Relaxed point defects in ZnIn2P4S12 (P2/c)

Each is one defect in a periodic cell, named by the atoms that it adds and removes. Nearby atoms may have rearranged, and its site needn't be the most stable one. Unless it was free, the lattice is the bulk crystal's, which may come from another functional.

One interstitial S atom (In8P16S49Zn4, charge -4), loosely relaxed in r2SCAN+rVV10:
77
Lattice="-12.0762 0 0.0404 -6.0381 10.4698 0.0202 -2.1038 0 -13.0877" pbc="T T T"
S -11.799 6.657 -12.69
S -13.224 0.04 -11.514
S -4.079 1.636 -11.538
S -13.068 3.696 -11.517
S -16.25 5.229 -11.476
S -10.131 8.728 -11.485
S -6.993 3.473 -11.375
S -7.034 6.929 -11.388
S -16.167 8.852 -11.418
S -7.23 0.191 -11.344
S -10.184 1.686 -11.318
S -9.951 5.092 -11.145
P -12.183 5.499 -11.088
P -3.068 0.005 -10.982
P -6.068 5.169 -10.906
P -9.162 0.054 -10.836
S -13.82 7.026 -10.723
Zn -9.157 6.971 -9.977
In -15.052 3.405 -9.914
In -12.222 8.82 -9.867
In -18.134 8.903 -9.816
In -9.051 3.352 -9.652
P -12.028 5.241 -8.769
Zn -14.982 6.917 -8.784
P -9.132 10.465 -8.751
P -5.974 5.184 -8.695
P -9.159 0.033 -8.585
S -8.175 8.686 -8.31
S -14.121 1.599 -8.164
S -11.112 6.994 -8.204
S -11.038 10.461 -8.175
S -11.092 0.023 -8.051
S -11.114 3.608 -8.057
S -4.947 3.576 -8.13
S -7.883 5.231 -8.081
S -17.179 6.99 -8.106
S -8.111 1.653 -8.018
S -13.939 5.006 -7.976
S -14.106 8.929 -7.848
S -8.966 6.741 -5.256
S -8.971 3.359 -5.081
S -6.062 5.132 -4.967
S -6.123 8.826 -4.993
S -12.221 9.003 -5.022
S -12.092 1.691 -4.864
S -5.991 1.766 -4.852
S -3.024 3.473 -4.881
S -12.229 5.286 -4.938
S -15.123 6.86 -4.924
S -15.221 10.371 -4.904
S -9.168 10.4 -4.841
P -8.083 5.152 -4.588
P -14.148 5.217 -4.319
P -17.14 10.417 -4.339
P -11.117 10.46 -4.323
Zn -11.018 3.592 -3.768
Zn -5.065 3.503 -3.373
In -5.157 7.055 -3.318
In -8.089 1.52 -3.242
In -2.071 1.592 -3.181
In -10.916 7.291 -3.036
P -8.131 5.07 -2.366
P -5.052 0.105 -2.067
P -14.137 5.238 -2.097
P -17.158 10.386 -2.118
S -10.062 4.714 -1.907
S -7.05 3.459 -1.764
S -7.295 6.807 -1.784
S -4.191 1.944 -1.708
S -13.145 3.504 -1.655
S -4.09 5.166 -1.731
S -10.177 1.643 -1.648
S -16.165 8.727 -1.603
S -7.015 10.304 -1.613
S -13.034 10.416 -1.529
S -13.281 6.843 -1.405
S -9.936 9.3 -1.139

One interstitial S atom (In8P16S49Zn4, charge +3, atomic moments summing to 0.7 μB), loosely relaxed in r2SCAN+rVV10:
77
Lattice="-12.0762 0 0.0404 -6.0381 10.4698 0.0202 -2.1038 0 -13.0877" pbc="T T T"
S -10.383 5.375 -11.689
S -13.285 3.678 -11.533
S -7.15 3.754 -11.451
S -7.165 0.154 -11.437
S -13.194 0.277 -11.386
S -4.135 1.779 -11.403
S -16.306 5.445 -11.354
S -13.229 7.131 -11.432
S -10.073 1.801 -11.33
S -16.13 8.89 -11.349
S -7.232 7.113 -11.244
S -9.999 8.928 -11.175
P -12.386 5.351 -10.994
P -9.078 0.135 -10.834
P -3.016 0.235 -10.809
P -6.186 5.394 -10.82
Zn -15.242 7.114 -9.764
In -15.222 3.489 -9.697
In -18.159 9.093 -9.726
In -12.132 9.083 -9.683
In -8.848 3.297 -9.558
Zn -8.932 7.216 -9.438
P -12.07 5.324 -8.807
P -9.098 0.061 -8.596
P -3.051 0.205 -8.573
P -6.057 5.367 -8.611
S -11.151 3.639 -8.288
S -11.082 7.047 -8.28
S -14.019 5.388 -8.197
S -8.04 5.351 -8.061
S -17.175 7.103 -8.101
S -14.201 8.756 -8.139
S -11.004 0.136 -8.007
S -4.978 0.216 -8.024
S -14.103 1.836 -8.001
S -5.14 3.697 -8.039
S -8.069 8.963 -8.013
S -7.98 1.603 -7.935
S -14.895 6.763 -5.144
S -3.039 3.365 -4.954
S -12.155 8.776 -5.049
S -9.18 10.345 -4.961
S -12.081 1.579 -4.883
S -6.052 1.651 -4.912
S -9.064 3.385 -4.936
S -12.11 5.005 -4.918
S -9.012 6.814 -4.891
S -6.142 8.674 -4.88
S -15.25 10.208 -4.894
S -6.112 5.13 -4.771
P -14.096 5.059 -4.439
P -8.122 5.113 -4.383
P -11.108 10.376 -4.425
P -17.171 10.314 -4.327
In -16.717 7.148 -3.47
Zn -5.035 3.348 -3.36
In -11.207 7.034 -3.397
In -8.114 1.379 -3.301
In -2.083 1.448 -3.264
Zn -11.137 3.282 -3.329
P -8.215 4.876 -2.203
P -14.094 5.125 -2.225
P -11.174 10.36 -2.193
P -17.224 10.333 -2.093
S -4.033 5.142 -1.823
S -10.18 1.607 -1.672
S -4.172 1.633 -1.681
S -13.185 3.4 -1.655
S -10.172 4.957 -1.725
S -13.188 6.812 -1.663
S -10.111 8.721 -1.729
S -7.145 3.282 -1.645
S -13.073 10.244 -1.585
S -16.227 8.689 -1.487
S -7.058 10.311 -1.537
S -7.214 6.584 -1.394
S -8.595 6.936 0.025

One interstitial S atom (In8P16S49Zn4, charge -1, atomic moments summing to 0.7 μB), loosely relaxed in r2SCAN+rVV10:
77
Lattice="-12.0762 0 0.0404 -6.0381 10.4698 0.0202 -2.1038 0 -13.0877" pbc="T T T"
S -7.058 0.06 -11.512
S -10.003 1.635 -11.5
S -13.11 0.071 -11.421
S -3.968 1.66 -11.411
S -6.907 3.515 -11.395
S -12.988 6.909 -11.432
S -6.96 6.9 -11.399
S -15.968 8.717 -11.446
S -9.928 8.752 -11.416
S -16.09 5.221 -11.321
S -12.985 3.438 -11.178
P -11.935 5.191 -10.991
P -8.977 0.002 -10.948
P -2.961 0.005 -10.907
P -6.001 5.209 -10.852
S -9.813 5.526 -10.92
In -18.068 8.805 -9.851
In -11.999 8.858 -9.871
Zn -15.01 6.925 -9.824
In -9.004 3.303 -9.742
In -15.039 3.311 -9.625
Zn -9.131 6.855 -9.061
P -12.033 5.226 -8.715
P -15.094 10.439 -8.704
P -9.048 10.447 -8.655
P -5.921 5.216 -8.637
S -10.981 0.002 -8.191
S -14.013 5.271 -8.16
S -17.045 6.962 -8.15
S -14.117 8.701 -8.238
S -8.019 1.572 -8.101
S -8.02 8.719 -8.139
S -10.972 10.445 -8.112
S -14.043 1.553 -7.982
S -5.012 3.547 -8.035
S -11.056 3.617 -8.024
S -7.863 5.115 -7.981
S -11.238 7.014 -8.022
S -6.133 1.747 -4.966
S -12.348 5.213 -4.96
S -12.27 8.904 -5.043
S -9.274 10.435 -4.955
S -12.173 1.756 -4.857
S -3.184 3.508 -4.901
S -6.256 5.304 -4.85
S -15.247 6.919 -4.933
S -9.112 6.924 -4.921
S -6.217 8.87 -4.929
S -15.328 10.456 -4.924
S -9.161 3.543 -4.839
P -11.199 0.007 -4.358
P -5.165 0.026 -4.443
P -14.301 5.261 -4.383
P -8.217 5.276 -4.211
Zn -5.174 3.566 -3.434
In -11.29 7.206 -3.436
In -8.19 1.609 -3.275
In -2.184 1.58 -3.271
Zn -11.232 3.48 -3.347
In -5.236 7.144 -3.218
P -14.216 5.256 -2.178
P -11.247 10.454 -2.192
P -11.236 0.016 -2.13
P -8.208 5.195 -1.919
S -10.386 5.273 -1.947
S -6.991 3.458 -1.842
S -4.248 1.722 -1.692
S -13.26 3.517 -1.679
S -4.099 5.194 -1.677
S -10.218 8.826 -1.673
S -10.261 1.761 -1.641
S -13.296 6.937 -1.64
S -13.171 10.361 -1.644
S -7.116 10.433 -1.578
S -7.236 6.903 -1.485
S -16.249 8.862 -1.541
S -9.038 4.406 0.014

One interstitial S atom (In8P16S49Zn4, charge -3, atomic moments summing to 0.6 μB), loosely relaxed in r2SCAN+rVV10:
77
Lattice="-12.0762 0 0.0404 -6.0381 10.4698 0.0202 -2.1038 0 -13.0877" pbc="T T T"
S -10.984 4.27 -12.978
S -9.96 1.631 -11.565
S -7.033 0.046 -11.502
S -12.941 6.859 -11.451
S -6.857 6.943 -11.483
S -9.907 8.738 -11.453
S -13.114 0.076 -11.405
S -4.031 1.608 -11.395
S -6.881 3.531 -11.42
S -15.946 8.711 -11.449
S -16.081 5.203 -11.331
S -13.143 3.421 -11.206
P -11.875 5.08 -11.07
P -8.959 -0.001 -10.963
P -5.986 5.231 -10.881
P -9.013 10.457 -10.894
S -9.67 5.687 -10.788
Zn -14.937 6.887 -9.889
In -18.054 8.792 -9.861
In -11.977 8.777 -9.911
In -9.042 3.388 -9.838
In -15.055 3.293 -9.633
Zn -9.148 6.826 -8.884
P -12.044 5.185 -8.763
P -9.055 10.422 -8.659
P -15.084 10.46 -8.728
P -5.922 5.224 -8.649
S -10.978 0.012 -8.217
S -8.044 1.625 -8.161
S -14.022 5.271 -8.181
S -17.027 6.958 -8.166
S -14.116 8.727 -8.245
S -5.007 3.544 -8.066
S -8.001 8.71 -8.127
S -10.98 10.389 -8.127
S -14.068 1.526 -7.963
S -11.062 3.591 -8.04
S -11.304 6.983 -7.993
S -7.819 5.077 -7.915
S -6.149 1.723 -5.004
S -12.404 5.208 -5
S -9.095 6.916 -4.975
S -12.271 8.9 -5.042
S -9.275 10.436 -4.972
S -9.277 0.024 -4.905
S -3.205 3.501 -4.911
S -15.325 6.903 -4.936
S -6.204 8.895 -4.901
S -12.153 1.788 -4.817
S -9.21 3.549 -4.789
S -6.293 5.324 -4.827
P -5.166 0.031 -4.453
P -14.334 5.27 -4.393
P -11.189 0.035 -4.326
P -8.255 5.279 -4.154
Zn -5.177 3.58 -3.495
In -11.247 7.206 -3.482
In -2.172 1.587 -3.281
In -8.173 1.66 -3.206
Zn -11.224 3.599 -3.236
In -5.313 7.128 -3.143
P -14.253 5.291 -2.188
P -11.217 10.452 -2.2
P -11.223 0.045 -2.103
S -6.873 3.414 -1.886
S -10.501 5.453 -1.937
P -8.308 5.115 -1.816
S -4.203 1.702 -1.694
S -13.294 3.545 -1.681
S -4.127 5.175 -1.68
S -13.4 7.001 -1.684
S -10.177 8.841 -1.702
S -13.143 10.326 -1.66
S -10.257 1.787 -1.575
S -7.107 10.449 -1.569
S -16.242 8.878 -1.534
S -7.283 6.848 -1.443

Zn in place of one In atom (In7P16S48Zn5, charge -1), relaxed in r2SCAN+rVV10:
76
Lattice="-12.0762 0 0.0404 -6.0381 10.4698 0.0202 -2.1038 0 -13.0877" pbc="T T T"
S -13.251 0.065 -11.451
S -10.093 1.63 -11.491
S -4.102 1.648 -11.5
S -13.12 3.59 -11.474
S -7.083 3.589 -11.486
S -16.245 5.303 -11.38
S -10.204 5.28 -11.392
S -13.105 7.016 -11.358
S -7.13 6.981 -11.394
S -16.112 8.745 -11.369
S -10.161 8.758 -11.367
S -13.179 10.456 -11.418
P -9.051 0.013 -10.907
P -3.104 0.003 -10.923
P -12.195 5.268 -10.889
P -6.149 5.257 -10.908
In -15.157 3.348 -9.783
In -9.134 3.347 -9.785
Zn -9.231 7.045 -9.792
Zn -15.081 7.053 -9.772
In -18.185 8.916 -9.766
Zn -12.143 8.962 -9.781
P -9.108 0.007 -8.683
P -3.161 0.013 -8.699
P -12.105 5.265 -8.686
P -6.077 5.251 -8.705
S -14.097 5.268 -8.18
S -8.057 5.284 -8.187
S -17.163 6.977 -8.179
S -11.182 7.012 -8.212
S -8.185 8.745 -8.199
S -14.135 8.764 -8.195
S -11.035 0.044 -8.109
S -14.187 1.633 -8.085
S -8.105 1.655 -8.111
S -11.191 3.586 -8.105
S -5.152 3.583 -8.128
S -11.109 10.44 -8.145
S -6 1.717 -4.87
S -3.05 3.493 -4.86
S -6.125 5.188 -4.865
S -15.072 6.883 -4.912
S -9.036 6.88 -4.936
S -12.116 8.817 -4.919
S -6.078 8.818 -4.938
S -15.194 10.402 -4.904
S -9.159 10.404 -4.928
S -12.038 1.717 -4.849
S -9.089 3.49 -4.837
S -12.163 5.19 -4.846
P -8.106 5.221 -4.35
P -11.076 10.436 -4.358
P -14.144 5.223 -4.329
P -17.111 10.437 -4.336
In -2.039 1.551 -3.272
Zn -5.051 3.476 -3.257
In -5.053 7.117 -3.26
In -8.073 1.552 -3.25
Zn -11.09 3.481 -3.236
In -11.092 7.121 -3.24
P -14.069 5.218 -2.124
P -8.032 5.219 -2.145
P -17.153 10.439 -2.105
P -11.113 10.439 -2.125
S -4.106 1.721 -1.653
S -7.062 3.487 -1.656
S -3.973 5.175 -1.651
S -10.143 1.721 -1.633
S -13.1 3.485 -1.637
S -10.011 5.177 -1.629
S -7.092 6.878 -1.561
S -10.079 8.823 -1.556
S -13.032 10.39 -1.558
S -6.996 10.389 -1.581
S -13.128 6.875 -1.538
S -16.117 8.824 -1.535

Zn in place of one P atom (In8P15S48Zn5, charge +1), loosely relaxed in r2SCAN+rVV10:
76
Lattice="-12.0762 0 0.0404 -6.0381 10.4698 0.0202 -2.1038 0 -13.0877" pbc="T T T"
S -3.953 1.737 -11.704
S -7.198 0.029 -11.534
S -13.053 3.62 -11.546
S -7.002 3.574 -11.495
S -16.28 5.409 -11.464
S -10.189 5.511 -11.467
S -13.12 0.005 -11.422
S -13.172 7.001 -11.413
S -7.179 7.004 -11.281
S -16.219 8.834 -11.256
S -10.146 1.633 -11.25
P -12.152 5.294 -10.943
P -6.166 5.301 -10.898
S -9.891 8.999 -10.924
P -9.049 0.013 -10.807
P -2.879 0.366 -10.719
In -15.187 3.498 -9.979
In -9.127 3.616 -10.046
Zn -15.287 7.005 -9.867
In -12.171 8.835 -9.803
In -18.275 9.065 -9.453
Zn -8.961 7.102 -9.429
S -2.426 1.256 -8.832
P -12.067 5.217 -8.732
P -6.025 5.226 -8.691
P -14.994 10.263 -8.556
S -5.65 0.47 -8.39
S -11.067 3.563 -8.222
S -4.974 3.624 -8.154
S -14.03 5.14 -8.197
S -11.112 6.954 -8.175
S -14.227 8.428 -8.167
S -7.997 5.05 -8.143
S -17.143 6.959 -8.144
S -10.782 0.195 -7.898
S -7.556 1.183 -7.835
S -8.061 8.555 -7.847
Zn -9.528 10.267 -7.316
S -15.115 6.848 -4.96
S -12.182 8.815 -4.976
S -9.235 10.394 -4.975
S -12.046 1.706 -4.857
S -6.046 1.741 -4.858
S -3.063 3.462 -4.855
S -12.181 5.174 -4.879
S -6.145 5.177 -4.87
S -9.061 6.86 -4.944
S -6.081 8.82 -4.945
S -9.112 3.469 -4.823
S -15.186 10.386 -4.818
P -14.161 5.214 -4.359
P -11.192 10.441 -4.373
P -8.126 5.206 -4.349
P -17.12 10.428 -4.308
In -11.118 7.093 -3.276
In -5.069 7.126 -3.265
In -8.119 1.569 -3.176
In -1.991 1.628 -3.244
Zn -11.086 3.491 -3.232
Zn -5.068 3.512 -3.244
P -14.087 5.246 -2.154
P -8.047 5.226 -2.144
P -17.189 10.432 -2.085
P -11.128 10.428 -2.147
S -4.112 1.715 -1.706
S -3.985 5.194 -1.659
S -10.198 1.722 -1.592
S -13.095 3.536 -1.627
S -7.07 3.495 -1.639
S -10.029 5.179 -1.637
S -13.162 6.924 -1.598
S -7.106 6.887 -1.573
S -10.06 8.821 -1.632
S -7.05 10.372 -1.609
S -16.158 8.819 -1.509
S -13.03 10.385 -1.532

Zn in place of one P atom (In8P15S48Zn5, charge -1), relaxed in r2SCAN+rVV10:
76
Lattice="-12.0762 0 0.0404 -6.0381 10.4698 0.0202 -2.1038 0 -13.0877" pbc="T T T"
S -13.234 3.591 -11.625
S -13.201 0.08 -11.453
S -10.019 1.522 -11.542
S -4.059 1.683 -11.456
S -6.997 3.568 -11.549
S -10.161 5.269 -11.482
S -7.196 6.958 -11.382
S -16.255 5.36 -11.343
S -10.068 8.774 -11.313
S -13.14 10.328 -11.34
S -16.027 8.613 -11.248
P -3.044 0.054 -10.883
P -6.15 5.27 -10.91
S -12.998 6.699 -10.813
P -15.069 10.387 -10.828
P -12.009 4.866 -10.682
In -9.033 3.34 -9.948
In -18.198 8.898 -9.794
In -15.118 3.429 -9.703
Zn -9.247 6.968 -9.667
In -12.047 8.839 -9.479
Zn -15.165 6.9 -9.429
S -11.469 3.815 -8.918
P -3.051 0.11 -8.654
P -6.164 5.227 -8.703
P -9.153 0.039 -8.627
S -5.307 3.532 -8.164
S -8.16 5.226 -8.229
S -11.083 0.098 -8.129
S -4.973 0.291 -8.117
S -14.06 1.714 -8.083
S -8.153 1.702 -8.112
S -17.369 6.999 -8.104
S -8.109 8.858 -8.137
S -14.497 5.211 -7.962
S -14.243 8.796 -7.989
S -10.87 7.27 -7.932
Zn -12.325 5.626 -7.679
S -12.215 5.209 -4.997
S -9.034 6.858 -4.98
S -6.01 1.72 -4.871
S -3.088 3.473 -4.907
S -6.129 5.185 -4.883
S -15.136 6.899 -4.95
S -12.123 8.84 -4.927
S -6.09 8.848 -4.934
S -15.189 10.399 -4.884
S -9.153 10.407 -4.938
S -12.007 1.745 -4.832
S -9.094 3.479 -4.832
P -14.191 5.224 -4.439
P -8.101 5.213 -4.359
P -11.069 10.446 -4.364
P -17.107 10.448 -4.321
In -2.038 1.559 -3.294
Zn -5.04 3.472 -3.28
In -11.051 7.134 -3.298
In -5.068 7.122 -3.273
In -8.05 1.529 -3.228
Zn -10.999 3.409 -3.177
P -14.046 5.231 -2.23
P -8.03 5.22 -2.155
P -17.152 10.434 -2.09
P -11.089 10.431 -2.132
S -4.092 1.719 -1.655
S -13.071 3.505 -1.725
S -7.052 3.493 -1.661
S -10.016 5.187 -1.657
S -3.933 5.172 -1.699
S -10.104 1.693 -1.595
S -13.106 6.89 -1.649
S -7.093 6.882 -1.579
S -10.047 8.816 -1.579
S -6.994 10.419 -1.569
S -16.133 8.808 -1.523
S -13.001 10.37 -1.547

Zn in place of one P atom (In8P15S48Zn5, charge -3), relaxed in r2SCAN+rVV10:
76
Lattice="-12.0762 0 0.0404 -6.0381 10.4698 0.0202 -2.1038 0 -13.0877" pbc="T T T"
S -13.242 3.671 -11.588
S -10.09 1.566 -11.455
S -4.046 1.722 -11.459
S -10.037 8.839 -11.456
S -13.168 0.115 -11.439
S -7.218 3.581 -11.381
S -10.231 5.186 -11.408
S -16.387 5.3 -11.437
S -13.099 7 -11.379
S -13.183 10.454 -11.404
S -7.254 6.97 -11.295
S -16.081 8.668 -11.305
P -3.03 0.076 -10.924
P -6.236 5.233 -10.854
P -15.099 10.434 -10.836
P -12.207 5.211 -10.736
In -15.059 3.453 -9.718
Zn -9.237 6.79 -9.743
Zn -15.009 6.931 -9.74
In -12.04 8.795 -9.693
In -18.187 8.891 -9.745
In -9.33 3.329 -9.595
P -3.037 0.096 -8.69
P -6.114 5.242 -8.65
P -15.108 10.45 -8.607
Zn -12.135 5.219 -8.393
S -4.968 0.223 -8.183
S -5.24 3.53 -8.153
S -14.39 5.31 -8.168
S -10.937 7.159 -8.191
S -10.997 0.016 -8.082
S -7.961 1.565 -8.137
S -14.022 1.688 -8.104
S -8.062 5.265 -8.07
S -17.245 6.996 -8.145
S -14.17 8.714 -8.09
S -8.115 8.845 -8.148
S -10.996 3.406 -7.827
S -12.038 1.726 -4.851
S -6.003 1.729 -4.872
S -3.061 3.505 -4.874
S -12.182 5.204 -4.869
S -15.09 6.904 -4.895
S -9.039 6.881 -4.927
S -12.108 8.832 -4.938
S -6.08 8.831 -4.923
S -15.199 10.413 -4.883
S -9.159 10.426 -4.931
S -9.086 3.501 -4.842
S -6.127 5.2 -4.85
P -11.077 10.449 -4.365
P -14.16 5.237 -4.34
P -8.108 5.226 -4.334
P -17.118 10.451 -4.321
In -2.038 1.574 -3.28
Zn -11.092 3.498 -3.252
Zn -5.054 3.489 -3.266
In -11.1 7.118 -3.256
In -8.082 1.587 -3.249
In -5.063 7.126 -3.244
P -14.082 5.226 -2.131
P -8.04 5.223 -2.126
P -11.121 10.448 -2.133
P -17.16 10.458 -2.09
S -4.111 1.726 -1.654
S -10.152 1.738 -1.624
S -13.11 3.497 -1.647
S -7.065 3.496 -1.636
S -10.022 5.182 -1.624
S -3.983 5.177 -1.648
S -10.099 8.827 -1.561
S -13.039 10.41 -1.567
S -7.003 10.418 -1.57
S -13.136 6.879 -1.545
S -7.1 6.884 -1.546
S -16.139 8.835 -1.508

Zn in place of one P atom (In8P15S48Zn5, charge -2, atomic moments summing to 0.6 μB), loosely relaxed in r2SCAN+rVV10:
76
Lattice="-12.0762 0 0.0404 -6.0381 10.4698 0.0202 -2.1038 0 -13.0877" pbc="T T T"
S -4.034 1.728 -11.456
S -13.209 3.633 -11.522
S -13.165 0.115 -11.437
S -10.083 1.572 -11.446
S -7.197 3.591 -11.415
S -10.223 5.213 -11.417
S -16.355 5.296 -11.407
S -13.108 6.989 -11.353
S -10.039 8.842 -11.436
S -13.183 10.453 -11.41
S -7.215 6.981 -11.337
S -16.077 8.672 -11.311
P -3.02 0.084 -10.912
P -6.22 5.244 -10.864
P -12.192 5.219 -10.839
P -15.098 10.433 -10.832
Zn -9.203 6.88 -9.8
In -18.184 8.897 -9.754
In -15.143 3.44 -9.664
Zn -15.07 6.938 -9.712
In -12.044 8.858 -9.675
In -9.225 3.311 -9.629
P -3.031 0.098 -8.68
P -6.136 5.252 -8.658
P -15.112 10.435 -8.602
Zn -12.117 5.231 -8.393
S -10.938 7.147 -8.254
S -4.96 0.23 -8.162
S -14.366 5.304 -8.192
S -7.973 1.551 -8.105
S -14.028 1.698 -8.095
S -5.286 3.533 -8.136
S -8.099 5.292 -8.126
S -17.265 6.993 -8.134
S -14.162 8.697 -8.097
S -8.11 8.847 -8.146
S -11.059 3.347 -8.012
S -17.031 10.441 -8.039
S -6.008 1.729 -4.861
S -3.064 3.502 -4.864
S -12.183 5.201 -4.861
S -6.133 5.199 -4.853
S -15.093 6.9 -4.895
S -9.044 6.884 -4.927
S -12.116 8.834 -4.928
S -6.087 8.828 -4.912
S -15.201 10.408 -4.878
S -9.163 10.422 -4.924
S -12.042 1.722 -4.839
S -9.094 3.498 -4.831
P -11.08 10.45 -4.354
P -14.162 5.234 -4.334
P -8.113 5.228 -4.336
P -17.119 10.446 -4.313
In -2.043 1.567 -3.27
Zn -5.055 3.488 -3.257
In -11.102 7.123 -3.25
In -8.082 1.569 -3.238
Zn -11.093 3.49 -3.24
In -5.061 7.125 -3.239
P -14.079 5.226 -2.126
P -8.043 5.224 -2.13
P -11.119 10.447 -2.121
P -17.161 10.455 -2.082
S -10.149 1.735 -1.616
S -4.111 1.727 -1.642
S -13.106 3.497 -1.64
S -7.067 3.494 -1.643
S -10.023 5.183 -1.622
S -3.98 5.179 -1.64
S -10.091 8.826 -1.556
S -7.004 10.416 -1.561
S -13.135 6.881 -1.54
S -7.101 6.881 -1.544
S -16.136 8.834 -1.504
S -13.036 10.402 -1.549

Zn in place of one S atom (In8P16S47Zn5, charge +2), loosely relaxed in r2SCAN+rVV10:
76
Lattice="-12.0762 0 0.0404 -6.0381 10.4698 0.0202 -2.1038 0 -13.0877" pbc="T T T"
S -7.162 0.064 -11.561
S -7.17 3.597 -11.564
S -13.182 0.058 -11.494
S -10.133 1.579 -11.457
S -4.063 1.631 -11.549
S -13.147 3.614 -11.504
S -16.295 5.169 -11.536
S -13.143 7.009 -11.458
S -7.085 7.014 -11.453
S -10.201 5.271 -11.399
S -16.088 8.73 -11.378
S -10.043 8.734 -11.45
P -3.028 0.019 -10.974
P -6.198 5.235 -10.997
P -9.048 0.005 -10.854
P -12.188 5.268 -10.929
Zn -15.251 6.797 -10.129
Zn -9.079 7.001 -9.86
In -12.104 8.962 -9.882
In -15.167 3.324 -9.774
In -9.159 3.287 -9.757
In -18.117 8.976 -9.722
P -6.07 5.245 -8.792
P -3.079 0.026 -8.741
P -12.174 5.322 -8.725
P -14.907 10.316 -8.631
S -14.175 5.429 -8.282
S -17.118 6.95 -8.274
S -5.015 0.107 -8.187
S -8.045 1.654 -8.155
S -5.181 3.558 -8.205
S -8.053 5.315 -8.244
S -11.226 7.073 -8.236
S -8.169 8.748 -8.212
S -14.075 1.627 -8.139
S -11.266 3.659 -8.102
S -16.902 10.453 -8.068
S -3.053 3.526 -4.965
S -8.994 6.913 -5.007
S -6.072 8.815 -5.035
S -9.195 10.396 -4.997
S -12.02 1.71 -4.935
S -6.02 1.736 -4.938
S -9.127 3.523 -4.936
S -12.167 5.211 -4.913
S -6.135 5.167 -4.926
S -15.094 6.94 -4.92
S -12.155 8.797 -4.916
S -15.149 10.411 -4.886
P -5.056 0.009 -4.424
P -14.135 5.229 -4.396
P -8.117 5.225 -4.412
P -17.137 10.427 -4.395
In -2.043 1.55 -3.333
In -8.092 1.745 -3.295
Zn -11.121 3.479 -3.31
Zn -5.023 3.475 -3.338
In -10.947 7.064 -3.297
In -5.243 7.074 -3.309
Zn -14.124 8.693 -3.283
P -14.124 5.219 -2.199
P -8.062 5.219 -2.191
P -11.111 10.437 -2.183
P -17.164 10.466 -2.171
S -10.161 1.726 -1.669
S -4.135 1.72 -1.693
S -13.117 3.529 -1.679
S -7.056 3.519 -1.676
S -10.045 5.145 -1.681
S -4.015 5.185 -1.716
S -13.158 6.935 -1.666
S -13.092 10.397 -1.667
S -7.177 6.904 -1.588
S -16.115 8.79 -1.644
S -10.108 8.824 -1.587
S -6.992 10.37 -1.629

Zn in place of one S atom (In8P16S47Zn5, charge -2), loosely relaxed in r2SCAN+rVV10:
76
Lattice="-12.0762 0 0.0404 -6.0381 10.4698 0.0202 -2.1038 0 -13.0877" pbc="T T T"
S -16.346 5.175 -11.687
S -7.197 3.616 -11.547
S -16.1 8.825 -11.455
S -13.159 0.088 -11.431
S -7.089 0.063 -11.416
S -10.058 1.646 -11.426
S -12.951 3.597 -11.409
S -7.068 7.027 -11.41
S -10.038 8.849 -11.353
S -3.973 1.753 -11.326
S -10.166 5.359 -11.346
S -13.13 6.976 -11.223
P -6.16 5.23 -11.001
P -9.008 0.044 -10.862
P -2.982 0.09 -10.835
P -12.105 5.244 -10.713
Zn -15.337 6.826 -10.338
Zn -9.057 7.017 -9.853
In -9.079 3.388 -9.718
In -18.095 8.924 -9.749
In -14.983 3.46 -9.61
In -12.057 8.949 -9.647
P -5.999 5.162 -8.791
P -2.936 0.031 -8.607
P -15.081 10.458 -8.607
P -11.989 5.354 -8.487
S -16.835 6.809 -8.375
S -5.321 3.428 -8.191
S -7.934 5.4 -8.202
S -10.873 7.071 -8.202
S -8.031 8.71 -8.169
S -10.969 0.024 -8.08
S -8.018 1.625 -8.088
S -14.115 8.741 -8.093
S -4.854 0.078 -8.013
S -13.931 1.586 -7.995
S -11.005 3.648 -8.022
Zn -14.259 5.07 -7.726
P -14.274 5.184 -5.398
S -15.176 6.948 -4.961
S -3.224 3.441 -4.905
S -12.216 5.177 -4.906
S -6.252 5.195 -4.869
S -9.171 6.875 -4.859
S -6.133 8.781 -4.873
S -12.171 8.858 -4.91
S -15.25 10.378 -4.851
S -12.087 1.68 -4.837
S -6.056 1.739 -4.8
S -9.195 3.487 -4.763
S -9.199 10.418 -4.83
P -8.21 5.227 -4.302
P -17.176 10.412 -4.291
P -11.13 10.457 -4.299
In -8.141 1.563 -3.208
In -2.078 1.624 -3.211
Zn -11.236 3.497 -3.18
Zn -5.066 3.564 -3.179
In -5.072 7.044 -3.211
In -11.296 7.099 -3.188
P -14.128 5.241 -2.468
P -8.112 5.221 -2.098
P -17.212 10.426 -2.063
P -11.171 10.434 -2.072
S -13.174 3.485 -1.69
S -4.018 5.185 -1.692
S -10.206 1.71 -1.595
S -4.168 1.706 -1.582
S -7.118 3.49 -1.634
S -10.067 5.175 -1.554
S -13.174 6.801 -1.508
S -7.159 6.881 -1.536
S -16.163 8.818 -1.504
S -10.149 8.805 -1.534
S -13.098 10.377 -1.526
S -7.054 10.375 -1.544
